Relaxed crystal structures

TlCr2F5 (Immm), relaxed in r2SCAN+U:
{"group": "Immm", "cell": {"a": 5.518, "b": 5.599, "c": 8.998}, "sites": [["Tl", "2a", 0, 0, 0], ["Cr", "4j", 0.5, 0, 0.2602], ["F", "2d", 0.5, 0, 0.5], ["F", "8k", 0.25, 0.25, 0.25]]}

BeCrF6 (C2), relaxed in r2SCAN+U:
{"group": "C2", "cell": {"a": 7.946, "b": 6.497, "c": 5.104, "beta": 128.1}, "sites": [["Cr", "2a", 0, 0, 0], ["Be", "2b", 0, 0.3572, 0.5], ["F", "4c", 0.301, -0.0003, 0.3299], ["F", "4c", 0.0171, 0.2208, 0.7672], ["F", "4c", 0.0234, 0.8268, 0.7731]]}
